Relaxed surfaces of Sc9Hf11C4N16 (C2/m)

Miller indices refer to the conventional cell with roughly a = 9.1 Å, b = 9.1 Å, c = 11.5 Å, beta = 101.3°. A slab's termination, or an adsorbate's site, needn't be the most stable one. Unless it was free, the lattice is the bulk crystal's, which may come from another functional.

A (001) slab (4 C, 11 Hf, 16 N and 9 Sc atoms), relaxed in r2SCAN:
40
Lattice="6.4189 0 0 0.0001 6.4189 0 0 0 24.1356" pbc="T T F"
N 1.604 1.604 7.57
N 4.813 1.604 7.57
Sc 3.209 3.209 7.582
Sc 6.418 3.208 7.581
N 1.604 4.813 7.57
N 4.813 4.812 7.57
Sc 3.209 6.418 7.581
Sc 6.418 6.418 7.564
N 3.209 3.209 9.735
N 6.418 3.209 9.73
N 3.209 6.418 9.73
N 6.418 6.418 9.71
Hf 1.599 1.599 9.803
Hf 4.818 1.599 9.803
Hf 1.599 4.818 9.803
Hf 4.818 4.818 9.803
Sc 0 0 12.068
Hf 3.209 0 12.068
C 1.609 1.609 12.068
C 4.81 1.609 12.068
Hf 0 3.209 12.068
Hf 3.209 3.209 12.068
C 1.609 4.81 12.068
C 4.81 4.81 12.068
Hf 1.601 1.601 14.332
Hf 4.82 1.601 14.332
Hf 1.601 4.82 14.332
Hf 4.82 4.819 14.332
N 0.001 0.001 14.425
N 3.21 0.001 14.405
N 0.001 3.21 14.405
N 3.21 3.21 14.401
Sc 0.001 0.001 16.571
Sc 3.21 0.001 16.554
N 1.606 1.606 16.566
N 4.815 1.606 16.566
Sc 0.001 3.21 16.554
Sc 3.21 3.21 16.554
N 1.606 4.815 16.566
N 4.815 4.815 16.566

A (001) slab with H added as an adsorbate (4 C, 1 H, 11 Hf, 16 N and 9 Sc atoms), relaxed in r2SCAN with the first 24 atoms held:
41
Lattice="6.4189 0 0 0.0001 6.4189 0 0 0 24.1356" pbc="T T F"
N 1.604 1.604 6.32
N 4.813 1.604 6.32
Sc 3.209 3.209 6.332
Sc 6.418 3.208 6.331
N 1.604 4.813 6.32
N 4.813 4.812 6.32
Sc 3.209 6.418 6.331
Sc 6.418 6.418 6.314
N 3.209 3.209 8.485
N 6.418 3.209 8.48
N 3.209 6.418 8.48
N 6.418 6.418 8.46
Hf 1.599 1.599 8.553
Hf 4.818 1.599 8.553
Hf 1.599 4.818 8.553
Hf 4.818 4.818 8.553
Sc 0 0 10.818
Hf 3.209 0 10.818
C 1.609 1.609 10.818
C 4.81 1.609 10.818
Hf 0 3.209 10.818
Hf 3.209 3.209 10.818
C 1.609 4.81 10.818
C 4.81 4.81 10.818
N 3.21 0 13.125
Hf 1.613 1.586 13.117
Hf 4.807 1.586 13.117
N 0 3.21 13.143
Hf 1.613 4.833 13.117
Hf 4.807 4.833 13.117
N 0 0 13.185
N 3.21 3.21 13.158
N 1.588 1.623 15.281
N 4.832 1.624 15.28
Sc 0 3.21 15.316
N 1.589 4.795 15.281
N 4.832 4.795 15.28
Sc 0 0.001 15.37
Sc 3.21 3.21 15.352
Sc 3.209 0 15.575
H 3.212 0.001 17.454

A (001) slab with H added as an adsorbate (4 C, 1 H, 11 Hf, 16 N and 9 Sc atoms), relaxed in r2SCAN with the first 24 atoms held:
41
Lattice="6.4189 0 0 0.0001 6.4189 0 0 0 24.1356" pbc="T T F"
N 1.604 1.604 6.32
N 4.813 1.604 6.32
Sc 3.209 3.209 6.332
Sc 6.418 3.208 6.331
N 1.604 4.813 6.32
N 4.813 4.812 6.32
Sc 3.209 6.418 6.331
Sc 6.418 6.418 6.314
N 3.209 3.209 8.485
N 6.418 3.209 8.48
N 3.209 6.418 8.48
N 6.418 6.418 8.46
Hf 1.599 1.599 8.553
Hf 4.818 1.599 8.553
Hf 1.599 4.818 8.553
Hf 4.818 4.818 8.553
Sc 0 0 10.818
Hf 3.209 0 10.818
C 1.609 1.609 10.818
C 4.81 1.609 10.818
Hf 0 3.209 10.818
Hf 3.209 3.209 10.818
C 1.609 4.81 10.818
C 4.81 4.81 10.818
Hf 1.597 1.585 13.105
Hf 4.818 1.576 13.128
N 3.221 3.21 13.131
N 6.406 3.21 13.139
Hf 1.597 4.834 13.105
Hf 4.818 4.843 13.128
N 0.001 0 13.191
N 3.206 0 13.173
N 1.607 1.693 15.218
N 1.607 4.726 15.218
N 4.813 1.598 15.327
Sc 0.009 3.21 15.302
Sc 3.2 3.21 15.3
N 4.813 4.821 15.327
Sc 0.07 0.001 15.504
Sc 3.129 0 15.497
H 1.605 0 17.008
